Relaxed structures from a DFT study of these cases:
- a 2-atom Ir cluster on Si(100)-(2×1), with one Cl on each dimer atom
- a single Ir adatom on Si(100)-(2×1), with one Cl on each dimer atom
- a 3-atom Ir cluster on Si(100)-(2×1), with one Cl on each dimer atom

They can include metastable forms and reference structures, such as a clean host or a free molecule. Learned potentials proposed many of the starting structures, and made any amorphous part.

A slab (Cl8H16IrSi56, net moment 1 μB), relaxed in r2SCAN+rVV10 with the first 32 atoms held:
81
Lattice="10.8715 0 0 0 10.8715 0 0 0 29.4" pbc="T T F"
H 0.806 0.807 2.004
H 6.24 0.805 2
H 1.913 1.914 2.004
H 7.35 1.915 2
H 3.524 3.525 2.004
H 8.958 3.523 2
H 4.631 4.632 2.004
H 10.068 4.633 2
H 0.804 6.241 2
H 6.241 6.242 2.004
H 1.914 7.351 2
H 7.349 7.35 2.004
H 3.522 8.959 2
H 8.959 8.96 2.004
H 4.632 10.069 2
H 10.066 10.068 2.004
Si 0 0.001 2.927
Si 5.436 0.001 2.927
Si 2.718 2.719 2.927
Si 8.154 2.719 2.927
Si 0 5.437 2.927
Si 5.436 5.437 2.927
Si 2.718 8.155 2.927
Si 8.154 8.155 2.927
Si 4.077 1.36 4.286
Si 9.513 1.36 4.286
Si 1.359 4.078 4.286
Si 6.795 4.078 4.286
Si 4.077 6.796 4.286
Si 9.513 6.796 4.286
Si 1.359 9.514 4.286
Si 6.795 9.514 4.286
Si 8.143 0.016 5.637
Si 10.853 2.738 5.642
Si 2.704 5.448 5.637
Si 8.173 5.418 5.64
Si 5.414 8.177 5.639
Si 2.743 10.848 5.646
Si 5.438 2.701 5.661
Si 0.018 8.153 5.661
Si 1.363 1.356 6.92
Si 6.79 6.801 6.916
Si 4.032 4.061 6.963
Si 9.53 9.559 6.963
Si 6.787 1.326 7.052
Si 9.51 4.081 7.06
Si 1.393 6.804 7.052
Si 4.084 9.507 7.081
Si 5.412 5.451 8.234
Si 8.14 8.179 8.234
Si 0.021 0.064 8.313
Si 2.655 2.698 8.313
Si 8.16 2.674 8.423
Si 0.046 5.431 8.423
Si 2.756 8.129 8.488
Si 5.462 10.835 8.488
Si 6.707 4.082 9.618
Si 9.509 6.884 9.619
Si 4.04 1.407 9.707
Si 1.313 9.551 9.708
Si 9.627 1.409 9.796
Si 1.311 3.965 9.796
Si 4.176 6.717 9.791
Si 6.874 9.415 9.79
Si 7.779 5.812 10.742
Si 4.925 3.225 10.918
Si 3.175 4.907 10.923
Si 10.366 8.667 10.918
Si 8.684 10.417 10.922
Si 2.492 0.228 11.017
Ir 10.41 3.183 11.05
Si 6.059 7.532 11.003
Si 0.941 1.771 11.91
Cl 8.797 4.795 12.373
Cl 3.453 10.139 12.567
Cl 5.46 2.756 12.856
Cl 2.727 5.39 12.886
Cl 10.834 8.131 12.856
Cl 8.198 10.865 12.885
Cl 5.809 7.781 13.035
Cl 1.031 1.644 13.952

A slab (Cl8H16IrSi56), relaxed in r2SCAN+rVV10 with the first 32 atoms held:
81
Lattice="10.8715 0 0 0 10.8715 0 0 0 29.4" pbc="T T F"
H 0.806 0.807 2.004
H 6.24 0.805 2
H 1.913 1.914 2.004
H 7.35 1.915 2
H 3.524 3.525 2.004
H 8.958 3.523 2
H 4.631 4.632 2.004
H 10.068 4.633 2
H 0.804 6.241 2
H 6.241 6.242 2.004
H 1.914 7.351 2
H 7.349 7.35 2.004
H 3.522 8.959 2
H 8.959 8.96 2.004
H 4.632 10.069 2
H 10.066 10.068 2.004
Si 0 0.001 2.927
Si 5.436 0.001 2.927
Si 2.718 2.719 2.927
Si 8.154 2.719 2.927
Si 0 5.437 2.927
Si 5.436 5.437 2.927
Si 2.718 8.155 2.927
Si 8.154 8.155 2.927
Si 4.077 1.36 4.286
Si 9.513 1.36 4.286
Si 1.359 4.078 4.286
Si 6.795 4.078 4.286
Si 4.077 6.796 4.286
Si 9.513 6.796 4.286
Si 1.359 9.514 4.286
Si 6.795 9.514 4.286
Si 8.142 0.016 5.637
Si 5.459 2.7 5.621
Si 10.855 2.736 5.639
Si 2.703 5.449 5.638
Si 0.02 8.132 5.621
Si 8.18 5.412 5.687
Si 5.412 8.179 5.657
Si 2.728 10.863 5.661
Si 4.098 4.081 6.907
Si 9.51 9.492 6.907
Si 1.345 1.374 6.958
Si 6.78 1.35 7.04
Si 1.367 6.809 7.041
Si 6.787 6.803 6.956
Si 9.542 4.045 7.094
Si 4.069 9.52 7.096
Si 2.748 2.747 8.237
Si 10.842 10.843 8.237
Si 5.4 5.454 8.265
Si 8.138 8.19 8.265
Si 5.435 0.019 8.5
Si 8.012 2.698 8.52
Si 0.022 5.575 8.522
Si 2.699 8.155 8.5
Ir 10.174 3.413 9.429
Si 9.45 1.183 9.673
Si 4.008 1.46 9.736
Si 1.538 4.139 9.675
Si 1.258 9.583 9.737
Si 6.658 4.157 9.759
Si 4.119 6.737 9.762
Si 9.434 6.931 9.76
Si 6.856 9.473 9.761
Si 2.188 0.53 10.908
Si 7.657 5.934 10.944
Si 5.942 7.65 10.95
Si 0.499 2.231 11.027
Si 4.896 3.241 11.008
Si 10.349 8.695 11.008
Si 3.219 4.963 11.054
Si 8.63 10.375 11.054
Cl 2.693 0.025 12.84
Cl 5.425 2.706 12.924
Cl 8.159 5.431 12.876
Cl 5.446 8.146 12.888
Cl 0.013 8.167 12.924
Cl 8.109 0.017 12.971
Cl 0.123 2.6 13.009
Cl 2.703 5.483 12.971

A slab (Cl8H16IrSi56), relaxed in PBEsol with the first 32 atoms held:
81
Lattice="10.8715 0 0 0 10.8715 0 0 0 29.4" pbc="T T F"
H 0.806 0.807 2.004
H 6.24 0.805 2
H 1.913 1.914 2.004
H 7.35 1.915 2
H 3.524 3.525 2.004
H 8.958 3.523 2
H 4.631 4.632 2.004
H 10.068 4.633 2
H 0.804 6.241 2
H 6.241 6.242 2.004
H 1.914 7.351 2
H 7.349 7.35 2.004
H 3.522 8.959 2
H 8.959 8.96 2.004
H 4.632 10.069 2
H 10.066 10.068 2.004
Si 0 0.001 2.927
Si 5.436 0.001 2.927
Si 2.718 2.719 2.927
Si 8.154 2.719 2.927
Si 0 5.437 2.927
Si 5.436 5.437 2.927
Si 2.718 8.155 2.927
Si 8.154 8.155 2.927
Si 4.077 1.36 4.286
Si 9.513 1.36 4.286
Si 1.359 4.078 4.286
Si 6.795 4.078 4.286
Si 4.077 6.796 4.286
Si 9.513 6.796 4.286
Si 1.359 9.514 4.286
Si 6.795 9.514 4.286
Si 8.144 0.014 5.634
Si 5.461 2.698 5.617
Si 10.854 2.737 5.635
Si 2.705 5.447 5.634
Si 0.021 8.13 5.617
Si 8.178 5.413 5.684
Si 5.411 8.18 5.656
Si 2.726 10.865 5.661
Si 4.101 4.079 6.902
Si 9.512 9.49 6.902
Si 6.781 1.348 7.031
Si 1.341 1.378 6.958
Si 1.37 6.809 7.031
Si 6.786 6.804 6.953
Si 9.542 4.047 7.082
Si 4.069 9.521 7.091
Si 2.748 2.749 8.235
Si 10.842 10.843 8.234
Si 5.4 5.452 8.262
Si 8.139 8.191 8.262
Si 5.437 0.021 8.491
Si 8.011 2.698 8.508
Si 0.02 5.579 8.509
Si 2.698 8.152 8.491
Ir 10.167 3.423 9.403
Si 9.447 1.182 9.665
Si 4.011 1.46 9.727
Si 1.537 4.143 9.666
Si 1.26 9.579 9.727
Si 6.662 4.153 9.753
Si 4.113 6.735 9.751
Si 9.438 6.929 9.753
Si 6.856 9.478 9.751
Si 2.184 0.535 10.887
Si 7.657 5.934 10.93
Si 5.945 7.646 10.928
Si 0.495 2.228 10.998
Si 4.893 3.243 10.996
Si 3.22 4.96 11.048
Si 10.348 8.699 10.996
Si 8.632 10.372 11.048
Cl 2.669 0.05 12.832
Cl 5.411 2.716 12.92
Cl 8.133 5.457 12.879
Cl 5.457 8.134 12.874
Cl 0.003 8.181 12.92
Cl 8.119 0 12.973
Cl 0.127 2.594 12.987
Cl 2.72 5.472 12.973

A slab (Cl8H16IrSi56), relaxed in rev-vdW-DF2 with the first 32 atoms held:
81
Lattice="10.8715 0 0 0 10.8715 0 0 0 29.4" pbc="T T F"
H 0.806 0.807 2.004
H 6.24 0.805 2
H 1.913 1.914 2.004
H 7.35 1.915 2
H 3.524 3.525 2.004
H 8.958 3.523 2
H 4.631 4.632 2.004
H 10.068 4.633 2
H 0.804 6.241 2
H 6.241 6.242 2.004
H 1.914 7.351 2
H 7.349 7.35 2.004
H 3.522 8.959 2
H 8.959 8.96 2.004
H 4.632 10.069 2
H 10.066 10.068 2.004
Si 0 0.001 2.927
Si 5.436 0.001 2.927
Si 2.718 2.719 2.927
Si 8.154 2.719 2.927
Si 0 5.437 2.927
Si 5.436 5.437 2.927
Si 2.718 8.155 2.927
Si 8.154 8.155 2.927
Si 4.077 1.36 4.286
Si 9.513 1.36 4.286
Si 1.359 4.078 4.286
Si 6.795 4.078 4.286
Si 4.077 6.796 4.286
Si 9.513 6.796 4.286
Si 1.359 9.514 4.286
Si 6.795 9.514 4.286
Si 8.144 0.014 5.647
Si 5.458 2.7 5.629
Si 2.705 5.447 5.647
Si 0.019 8.133 5.629
Si 10.855 2.736 5.652
Si 8.179 5.412 5.697
Si 5.413 8.178 5.668
Si 2.726 10.865 5.673
Si 4.101 4.079 6.928
Si 9.511 9.49 6.928
Si 1.343 1.376 6.984
Si 6.788 6.803 6.978
Si 6.776 1.347 7.052
Si 9.543 4.045 7.115
Si 1.371 6.814 7.052
Si 4.07 9.52 7.113
Si 2.749 2.749 8.269
Si 5.402 5.452 8.297
Si 8.139 8.189 8.297
Si 10.841 10.842 8.269
Si 5.436 0.018 8.527
Si 8.012 2.693 8.539
Si 0.026 5.577 8.54
Si 2.7 8.154 8.527
Ir 10.184 3.406 9.491
Si 9.437 1.173 9.706
Si 1.547 4.153 9.707
Si 4.011 1.459 9.776
Si 6.666 4.151 9.795
Si 4.118 6.738 9.801
Si 9.441 6.926 9.796
Si 6.854 9.474 9.801
Si 1.26 9.581 9.776
Si 2.195 0.524 10.959
Si 7.667 5.924 10.989
Si 5.945 7.646 10.996
Si 0.5 2.226 11.097
Si 4.904 3.238 11.056
Si 3.222 4.963 11.107
Si 10.353 8.687 11.057
Si 8.628 10.37 11.108
Cl 2.717 0.002 12.897
Cl 8.174 5.416 12.934
Cl 5.442 8.149 12.946
Cl 8.1 0.025 13.035
Cl 5.44 2.694 12.982
Cl 2.696 5.491 13.034
Cl 0.025 8.151 12.983
Cl 0.126 2.596 13.093

A slab (Cl8H16Ir2Si56), relaxed in r2SCAN+rVV10 with the first 32 atoms held:
82
Lattice="10.8715 0 0 0 10.8715 0 0 0 29.4" pbc="T T F"
H 0.806 0.807 2.004
H 6.24 0.805 2
H 1.913 1.914 2.004
H 7.35 1.915 2
H 3.524 3.525 2.004
H 8.958 3.523 2
H 4.631 4.632 2.004
H 10.068 4.633 2
H 0.804 6.241 2
H 6.241 6.242 2.004
H 1.914 7.351 2
H 7.349 7.35 2.004
H 3.522 8.959 2
H 8.959 8.96 2.004
H 4.632 10.069 2
H 10.066 10.068 2.004
Si 0 0.001 2.927
Si 5.436 0.001 2.927
Si 2.718 2.719 2.927
Si 8.154 2.719 2.927
Si 0 5.437 2.927
Si 5.436 5.437 2.927
Si 2.718 8.155 2.927
Si 8.154 8.155 2.927
Si 4.077 1.36 4.286
Si 9.513 1.36 4.286
Si 1.359 4.078 4.286
Si 6.795 4.078 4.286
Si 4.077 6.796 4.286
Si 9.513 6.796 4.286
Si 1.359 9.514 4.286
Si 6.795 9.514 4.286
Si 2.73 -0.001 5.633
Si 5.459 2.701 5.641
Si 8.173 5.413 5.641
Si 0.014 8.144 5.633
Si 5.414 8.172 5.631
Si 8.152 0.018 5.657
Si 10.85 2.744 5.662
Si 2.703 5.424 5.663
Si 1.372 1.375 6.947
Si 6.796 6.794 6.914
Si 4.058 4.008 6.971
Si 1.324 6.782 7.037
Si 4.076 9.528 7.021
Si 9.551 9.528 6.956
Si 6.824 1.397 7.06
Si 9.49 4.083 7.092
Si 5.417 5.429 8.224
Si 8.178 8.137 8.234
Si 0.035 0.037 8.301
Si 5.456 0.021 8.387
Si 2.751 2.62 8.38
Si 2.647 8.211 8.369
Si 8.14 2.745 8.535
Si 10.831 5.462 8.476
Si 4.08 6.814 9.563
Si 6.907 9.528 9.613
Si 1.418 4.065 9.69
Si 3.948 1.087 9.838
Si 9.624 1.347 9.768
Si 6.665 4.179 9.785
Si 9.394 6.856 9.79
Si 1.313 9.583 9.767
Si 5.813 7.818 10.738
Si 3.104 5.17 10.9
Si 8.662 10.403 10.929
Si 4.76 3.485 11.005
Si 7.492 6.061 10.997
Si 10.346 8.666 10.959
Ir 3.098 10.172 11.018
Si 0.39 2.49 11.071
Si 2.13 1.107 12.009
Ir 4.407 1.626 12.092
Cl 4.792 8.746 12.399
Cl 10.254 3.466 12.591
Cl 8.06 0.008 12.837
Cl 2.56 5.733 12.802
Cl 10.763 8.174 12.916
Cl 7.715 5.746 13.022
Cl 1.261 0.633 13.82
Cl 4.897 1.069 14.215

A slab (Cl8H16Ir2Si56), relaxed in r2SCAN+rVV10 with the first 32 atoms held:
82
Lattice="10.8715 0 0 0 10.8715 0 0 0 29.4" pbc="T T F"
H 0.806 0.807 2.004
H 6.24 0.805 2
H 1.913 1.914 2.004
H 7.35 1.915 2
H 3.524 3.525 2.004
H 8.958 3.523 2
H 4.631 4.632 2.004
H 10.068 4.633 2
H 0.804 6.241 2
H 6.241 6.242 2.004
H 1.914 7.351 2
H 7.349 7.35 2.004
H 3.522 8.959 2
H 8.959 8.96 2.004
H 4.632 10.069 2
H 10.066 10.068 2.004
Si 0 0.001 2.927
Si 5.436 0.001 2.927
Si 2.718 2.719 2.927
Si 8.154 2.719 2.927
Si 0 5.437 2.927
Si 5.436 5.437 2.927
Si 2.718 8.155 2.927
Si 8.154 8.155 2.927
Si 4.077 1.36 4.286
Si 9.513 1.36 4.286
Si 1.359 4.078 4.286
Si 6.795 4.078 4.286
Si 4.077 6.796 4.286
Si 9.513 6.796 4.286
Si 1.359 9.514 4.286
Si 6.795 9.514 4.286
Si 2.729 0 5.631
Si 5.459 2.701 5.64
Si 8.174 5.413 5.638
Si 0.013 8.144 5.63
Si 5.412 8.174 5.628
Si 8.15 0.021 5.654
Si 10.85 2.744 5.661
Si 2.701 5.426 5.661
Si 6.792 6.791 6.909
Si 1.372 1.373 6.952
Si 4.058 4.01 6.97
Si 1.321 6.783 7.036
Si 4.075 9.529 7.02
Si 9.545 9.526 6.954
Si 6.825 1.398 7.062
Si 9.489 4.083 7.093
Si 5.417 5.428 8.222
Si 8.172 8.135 8.228
Si 0.035 0.026 8.298
Si 5.458 0.02 8.384
Si 2.756 2.62 8.379
Si 2.648 8.209 8.364
Si 8.145 2.744 8.537
Si 10.829 5.463 8.473
Si 4.085 6.817 9.563
Si 6.912 9.528 9.613
Si 1.422 4.065 9.688
Si 3.955 1.09 9.842
Si 9.635 1.342 9.772
Si 6.665 4.179 9.787
Si 9.387 6.859 9.784
Si 1.315 9.58 9.769
Si 5.813 7.824 10.743
Si 3.107 5.17 10.897
Si 8.666 10.403 10.932
Si 4.752 3.477 11.009
Si 7.483 6.065 11.002
Si 10.343 8.665 10.963
Ir 3.093 10.182 11.018
Si 0.396 2.492 11.074
Si 2.135 1.117 12.018
Ir 4.412 1.627 12.108
Cl 4.79 8.752 12.403
Cl 10.245 3.471 12.583
Cl 8.053 0.002 12.838
Cl 2.563 5.726 12.802
Cl 10.758 8.163 12.916
Cl 7.712 5.746 13.024
Cl 1.267 0.634 13.828
Cl 4.913 1.126 14.241

A slab (Cl8H16Ir2Si56), relaxed in PBEsol with the first 32 atoms held:
82
Lattice="10.8715 0 0 0 10.8715 0 0 0 29.4" pbc="T T F"
H 0.806 0.807 2.004
H 6.24 0.805 2
H 1.913 1.914 2.004
H 7.35 1.915 2
H 3.524 3.525 2.004
H 8.958 3.523 2
H 4.631 4.632 2.004
H 10.068 4.633 2
H 0.804 6.241 2
H 6.241 6.242 2.004
H 1.914 7.351 2
H 7.349 7.35 2.004
H 3.522 8.959 2
H 8.959 8.96 2.004
H 4.632 10.069 2
H 10.066 10.068 2.004
Si 0 0.001 2.927
Si 5.436 0.001 2.927
Si 2.718 2.719 2.927
Si 8.154 2.719 2.927
Si 0 5.437 2.927
Si 5.436 5.437 2.927
Si 2.718 8.155 2.927
Si 8.154 8.155 2.927
Si 4.077 1.36 4.286
Si 9.513 1.36 4.286
Si 1.359 4.078 4.286
Si 6.795 4.078 4.286
Si 4.077 6.796 4.286
Si 9.513 6.796 4.286
Si 1.359 9.514 4.286
Si 6.795 9.514 4.286
Si 2.728 0.001 5.629
Si 5.46 2.7 5.636
Si 8.175 5.411 5.634
Si 0.014 8.143 5.628
Si 5.41 8.176 5.622
Si 8.153 0.018 5.65
Si 10.852 2.743 5.659
Si 2.701 5.426 5.656
Si 6.791 6.794 6.899
Si 1.377 1.378 6.953
Si 4.056 4.01 6.961
Si 1.321 6.78 7.031
Si 4.072 9.527 7.011
Si 9.55 9.528 6.952
Si 6.83 1.398 7.051
Si 9.488 4.079 7.084
Si 5.415 5.431 8.207
Si 8.169 8.136 8.218
Si 0.038 0.029 8.3
Si 5.455 0.021 8.365
Si 2.763 2.631 8.385
Si 2.64 8.219 8.356
Si 8.146 2.741 8.525
Si 10.821 5.462 8.46
Si 4.075 6.818 9.541
Si 6.91 9.538 9.599
Si 1.407 4.068 9.685
Si 3.961 1.089 9.827
Si 9.634 1.346 9.768
Si 6.655 4.168 9.76
Si 9.377 6.851 9.765
Si 1.321 9.582 9.769
Si 5.807 7.823 10.708
Si 4.726 3.456 10.946
Si 3.102 5.168 10.876
Si 10.341 8.656 10.939
Si 8.672 10.395 10.914
Si 7.47 6.055 10.976
Ir 3.137 10.154 10.988
Si 0.412 2.47 11.071
Si 2.163 1.089 11.99
Ir 4.426 1.616 12.093
Cl 4.736 8.787 12.346
Cl 10.294 3.416 12.624
Cl 2.608 5.714 12.8
Cl 8.078 10.83 12.838
Cl 10.739 8.153 12.899
Cl 7.735 5.715 12.992
Cl 1.302 0.599 13.805
Cl 4.974 1.178 14.212

A slab (Cl8H16Ir2Si56), relaxed in rev-vdW-DF2 with the first 32 atoms held:
82
Lattice="10.8715 0 0 0 10.8715 0 0 0 29.4" pbc="T T F"
H 0.806 0.807 2.004
H 6.24 0.805 2
H 1.913 1.914 2.004
H 7.35 1.915 2
H 3.524 3.525 2.004
H 8.958 3.523 2
H 4.631 4.632 2.004
H 10.068 4.633 2
H 0.804 6.241 2
H 6.241 6.242 2.004
H 1.914 7.351 2
H 7.349 7.35 2.004
H 3.522 8.959 2
H 8.959 8.96 2.004
H 4.632 10.069 2
H 10.066 10.068 2.004
Si 0 0.001 2.927
Si 5.436 0.001 2.927
Si 2.718 2.719 2.927
Si 8.154 2.719 2.927
Si 0 5.437 2.927
Si 5.436 5.437 2.927
Si 2.718 8.155 2.927
Si 8.154 8.155 2.927
Si 4.077 1.36 4.286
Si 9.513 1.36 4.286
Si 1.359 4.078 4.286
Si 6.795 4.078 4.286
Si 4.077 6.796 4.286
Si 9.513 6.796 4.286
Si 1.359 9.514 4.286
Si 6.795 9.514 4.286
Si 2.728 0.002 5.642
Si 5.458 2.703 5.65
Si 8.172 5.413 5.648
Si 0.011 8.145 5.64
Si 5.412 8.175 5.638
Si 8.152 0.018 5.664
Si 10.852 2.742 5.672
Si 2.703 5.423 5.67
Si 6.792 6.794 6.93
Si 1.377 1.376 6.977
Si 4.058 4.008 6.992
Si 1.32 6.78 7.048
Si 4.074 9.53 7.037
Si 9.548 9.527 6.977
Si 6.826 1.398 7.076
Si 9.489 4.082 7.108
Si 5.415 5.432 8.25
Si 0.038 0.028 8.331
Si 8.172 8.136 8.26
Si 5.456 0.024 8.409
Si 2.764 2.62 8.42
Si 2.64 8.211 8.383
Si 10.828 5.462 8.495
Si 8.145 2.741 8.56
Si 4.079 6.827 9.595
Si 6.91 9.537 9.65
Si 1.417 4.067 9.725
Si 9.634 1.345 9.809
Si 6.663 4.174 9.816
Si 9.389 6.853 9.822
Si 1.317 9.575 9.808
Si 3.969 1.092 9.89
Si 5.811 7.827 10.782
Si 3.097 5.183 10.938
Si 7.48 6.059 11.042
Si 10.345 8.66 11.006
Si 8.665 10.406 10.977
Si 0.394 2.494 11.122
Si 4.749 3.487 11.052
Ir 3.102 10.177 11.071
Si 2.132 1.116 12.085
Ir 4.418 1.635 12.178
Cl 4.782 8.751 12.468
Cl 10.231 3.484 12.635
Cl 8.055 0.012 12.899
Cl 2.562 5.732 12.864
Cl 10.75 8.145 12.974
Cl 7.692 5.737 13.082
Cl 1.246 0.62 13.899
Cl 4.937 1.167 14.324

A slab (Cl8H16Ir3Si56, net moment 1 μB), relaxed in r2SCAN+rVV10 with the first 32 atoms held:
83
Lattice="10.8715 0 0 0 10.8715 0 0 0 29.4" pbc="T T F"
H 0.806 0.807 2.004
H 6.24 0.805 2
H 1.913 1.914 2.004
H 7.35 1.915 2
H 3.524 3.525 2.004
H 8.958 3.523 2
H 4.631 4.632 2.004
H 10.068 4.633 2
H 0.804 6.241 2
H 6.241 6.242 2.004
H 1.914 7.351 2
H 7.349 7.35 2.004
H 3.522 8.959 2
H 8.959 8.96 2.004
H 4.632 10.069 2
H 10.066 10.068 2.004
Si 0 0.001 2.927
Si 5.436 0.001 2.927
Si 2.718 2.719 2.927
Si 8.154 2.719 2.927
Si 0 5.437 2.927
Si 5.436 5.437 2.927
Si 2.718 8.155 2.927
Si 8.154 8.155 2.927
Si 4.077 1.36 4.286
Si 9.513 1.36 4.286
Si 1.359 4.078 4.286
Si 6.795 4.078 4.286
Si 4.077 6.796 4.286
Si 9.513 6.796 4.286
Si 1.359 9.514 4.286
Si 6.795 9.514 4.286
Si 8.14 0.015 5.645
Si 0.001 2.731 5.637
Si 2.708 5.449 5.646
Si 8.177 5.418 5.631
Si 5.422 8.162 5.636
Si 10.854 8.165 5.638
Si 5.435 2.696 5.679
Si 2.749 10.858 5.65
Si 1.395 1.386 6.948
Si 6.817 6.804 6.921
Si 4.058 4.087 6.995
Si 9.527 4.077 7.028
Si 1.341 6.818 7
Si 9.504 9.54 6.981
Si 6.78 1.299 7.078
Si 4.083 9.489 7.058
Si 0.035 0.046 8.274
Si 5.445 5.497 8.272
Si 8.124 8.168 8.297
Si 2.7 2.725 8.376
Si 8.192 2.682 8.39
Si 0.021 5.461 8.394
Si 2.647 8.18 8.411
Si 5.48 10.735 8.505
Si 6.798 4.101 9.619
Si 3.902 6.633 9.636
Si 4.088 1.325 9.692
Si 9.609 1.325 9.739
Si 9.509 6.871 9.663
Si 1.193 3.957 9.779
Si 1.302 9.611 9.756
Si 6.793 9.269 9.913
Si 5.178 2.996 10.899
Si 3.571 4.678 10.906
Si 7.831 5.777 10.861
Si 10.358 8.67 10.934
Si 8.641 10.374 10.933
Ir 10.336 3.087 11.025
Si 2.516 0.296 11.085
Si 6.117 7.398 11.453
Ir 3.982 6.695 11.895
Si 1.229 2.097 12.065
Ir 1.645 4.399 12.064
Cl 8.872 4.732 12.46
Cl 3.502 10.059 12.557
Cl 5.72 2.502 12.824
Cl 8.372 0.156 12.877
Cl 10.798 8.179 12.889
Cl 6.742 8.067 13.337
Cl 2.499 5.965 13.688
Cl 0.854 1.452 13.993

A slab (Cl8H16Ir3Si56, net moment 1 μB), relaxed in r2SCAN+rVV10 with the first 32 atoms held:
83
Lattice="10.8715 0 0 0 10.8715 0 0 0 29.4" pbc="T T F"
H 0.806 0.807 2.004
H 6.24 0.805 2
H 1.913 1.914 2.004
H 7.35 1.915 2
H 3.524 3.525 2.004
H 8.958 3.523 2
H 4.631 4.632 2.004
H 10.068 4.633 2
H 0.804 6.241 2
H 6.241 6.242 2.004
H 1.914 7.351 2
H 7.349 7.35 2.004
H 3.522 8.959 2
H 8.959 8.96 2.004
H 4.632 10.069 2
H 10.066 10.068 2.004
Si 0 0.001 2.927
Si 5.436 0.001 2.927
Si 2.718 2.719 2.927
Si 8.154 2.719 2.927
Si 0 5.437 2.927
Si 5.436 5.437 2.927
Si 2.718 8.155 2.927
Si 8.154 8.155 2.927
Si 4.077 1.36 4.286
Si 9.513 1.36 4.286
Si 1.359 4.078 4.286
Si 6.795 4.078 4.286
Si 4.077 6.796 4.286
Si 9.513 6.796 4.286
Si 1.359 9.514 4.286
Si 6.795 9.514 4.286
Si 10.861 2.716 5.633
Si 8.167 5.415 5.617
Si 2.709 5.456 5.632
Si 0.016 8.129 5.636
Si 5.437 8.174 5.648
Si 2.721 0.013 5.665
Si 8.13 0.021 5.659
Si 5.445 2.704 5.652
Si 4.074 4.091 6.949
Si 6.855 6.812 6.937
Si 9.516 9.501 6.939
Si 1.368 1.415 7.004
Si 9.449 4.009 6.995
Si 1.354 6.774 7.036
Si 4.076 9.52 7.046
Si 6.775 1.366 7.09
Si 5.492 5.443 8.221
Si 10.812 5.348 8.306
Si 8.197 8.146 8.339
Si 0.001 10.851 8.258
Si 2.69 2.848 8.374
Si 2.681 8.177 8.417
Si 5.388 0.027 8.468
Si 8.15 2.698 8.505
Si 4.161 6.788 9.592
Si 9.53 1.195 9.741
Si 9.733 6.899 9.667
Si 6.81 9.465 9.705
Si 1.33 9.607 9.725
Si 4.01 1.487 9.761
Si 1.175 4.063 9.827
Si 6.76 4.185 9.765
Ir 0.693 7.676 10.779
Si 0.422 2.128 10.945
Si 3.32 5.102 10.927
Si 5.796 7.753 10.92
Si 2.226 0.532 10.957
Si 4.911 3.302 10.97
Si 7.425 6.033 11.101
Si 8.421 10.446 11.056
Ir 1.318 5.365 11.751
Si 9.927 8.768 11.888
Ir 9.493 6.443 11.982
Cl 7.5 0.518 12.645
Cl 5.167 8.263 12.814
Cl 2.736 0.065 12.898
Cl 10.731 2.524 12.903
Cl 5.178 2.943 12.987
Cl 7.579 5.401 13.19
Cl 0.248 5.997 13.738
Cl 10.371 9.518 13.755

A slab (Cl8H16Ir3Si56, net moment 1 μB), relaxed in PBEsol with the first 32 atoms held:
83
Lattice="10.8715 0 0 0 10.8715 0 0 0 29.4" pbc="T T F"
H 0.806 0.807 2.004
H 6.24 0.805 2
H 1.913 1.914 2.004
H 7.35 1.915 2
H 3.524 3.525 2.004
H 8.958 3.523 2
H 4.631 4.632 2.004
H 10.068 4.633 2
H 0.804 6.241 2
H 6.241 6.242 2.004
H 1.914 7.351 2
H 7.349 7.35 2.004
H 3.522 8.959 2
H 8.959 8.96 2.004
H 4.632 10.069 2
H 10.066 10.068 2.004
Si 0 0.001 2.927
Si 5.436 0.001 2.927
Si 2.718 2.719 2.927
Si 8.154 2.719 2.927
Si 0 5.437 2.927
Si 5.436 5.437 2.927
Si 2.718 8.155 2.927
Si 8.154 8.155 2.927
Si 4.077 1.36 4.286
Si 9.513 1.36 4.286
Si 1.359 4.078 4.286
Si 6.795 4.078 4.286
Si 4.077 6.796 4.286
Si 9.513 6.796 4.286
Si 1.359 9.514 4.286
Si 6.795 9.514 4.286
Si 5.447 2.703 5.646
Si 10.867 2.713 5.622
Si 8.166 5.417 5.609
Si 2.711 5.457 5.626
Si 0.018 8.13 5.635
Si 2.722 0.007 5.672
Si 8.13 0.021 5.654
Si 5.42 8.182 5.65
Si 4.084 4.098 6.939
Si 6.856 6.825 6.915
Si 9.522 9.508 6.935
Si 1.385 1.435 6.999
Si 9.44 3.994 6.968
Si 1.353 6.768 7.028
Si 6.769 1.358 7.079
Si 4.04 9.494 7.078
Si 0.002 0.013 8.241
Si 5.503 5.456 8.2
Si 10.811 5.331 8.265
Si 8.186 8.156 8.326
Si 2.705 2.87 8.374
Si 5.379 0.02 8.454
Si 8.151 2.693 8.482
Si 2.63 8.143 8.479
Si 4.184 6.784 9.595
Si 9.736 6.894 9.604
Si 9.54 1.221 9.737
Si 4.027 1.494 9.738
Si 6.788 4.203 9.723
Si 6.819 9.489 9.696
Si 1.312 9.666 9.73
Si 1.188 4.085 9.803
Ir 0.752 7.646 10.655
Si 0.442 2.16 10.932
Si 4.956 3.301 10.934
Si 3.362 5.077 10.911
Si 5.834 7.76 10.901
Si 2.243 0.571 10.955
Si 7.497 6.07 11.01
Si 8.463 10.441 11.03
Ir 1.344 5.389 11.709
Si 10.011 8.775 11.794
Ir 9.57 6.462 11.934
Cl 7.596 0.442 12.691
Cl 5.24 8.225 12.821
Cl 2.796 0.122 12.89
Cl 10.783 2.555 12.901
Cl 5.302 2.954 12.945
Cl 7.692 5.463 13.123
Cl 10.523 9.557 13.634
Cl 0.301 6.044 13.677
